Crystal record: Hf8Si (I4/mmm)

The starting structure is a guess, made by putting other elements into a known structure and scaling its cell.

Our DFT code relaxed the cell in r2SCAN, with our DFT code's soft PAW datasets, plane waves to 500 eV, Gaussian smearing of 0.1 eV. That geometry also served for the hybrid HSE06 (our DFT code). A copy was also relaxed with PBEsol (our DFT code) and the machine-learned potential PET-OMat-S.

Computing times, on virtual CPUs of a shared AMD EPYC server
Method | k-points | One run
r2SCAN (our DFT code) | 8×8×8 | 2.3 min on 1 CPU
r2SCAN (VASP) | 8×8×8 | not given
PBEsol (our DFT code) | 8×8×8 | 83 s on 1 CPU
v2-sregTM (VASP) | 8×8×8 | not given
r2SCAN+SOC (our DFT code) | 8×8×8 | 2.2 min on 4 CPUs
MS0 (VASP) | 8×8×8 | not given
HSE06 (our DFT code) | 8×8×8 | 99 s on 16 CPUs
PET-OMat-S | n/a | under 1 s on 1 CPU
One run is the wall time to compute the 9-atom cell from scratch, at fixed geometry with those k-points, plus any analysis of its bands, orbitals and charges, which differs between methods.

HSE06 tends to make a metal's bands too wide and its moments too large, so a GGA is often nearer to measurement. The density of states is a broadened average over interpolated bands, and can be 20% or more from the value at the Fermi level itself. The k-mesh alone can make changes of about 3% in the density of states, so its trend here is hardly resolved.

Tetragonal, I4/mmm (No. 139), with a = 9.379 Å, c = 4.276 Å
Si 2a (0, 0, 0)
Hf 8h (0.338, 0.338, 0), 8i (0, 0.329, 0)

Formation energy (eV/atom): r2SCAN gives −0.089, PBEsol gives −0.129, PET-OMat-S gives −0.094
Volume per atom (Å³): r2SCAN gives 20.90, PBEsol gives 20.25, PET-OMat-S gives 21.10
Bulk modulus (GPa): PBEsol gives 118, PET-OMat-S gives 105
Density of states at E_F (states/eV per atom): r2SCAN gives 0.89, HSE06 gives 0.74, PBEsol gives 0.88
Shear modulus (GPa): PBEsol gives 50, PET-OMat-S gives 52
Debye temperature from elasticity (K): PBEsol gives 238, PET-OMat-S gives 244
Highest phonon at Γ (cm⁻¹): PBEsol gives 241, PET-OMat-S gives 220

It has no band gap in r2SCAN, and the states at the Fermi level are mainly Hf d. It has none in HSE06 either.

At 0 K, PBEsol finds no imaginary vibration at the zone centre.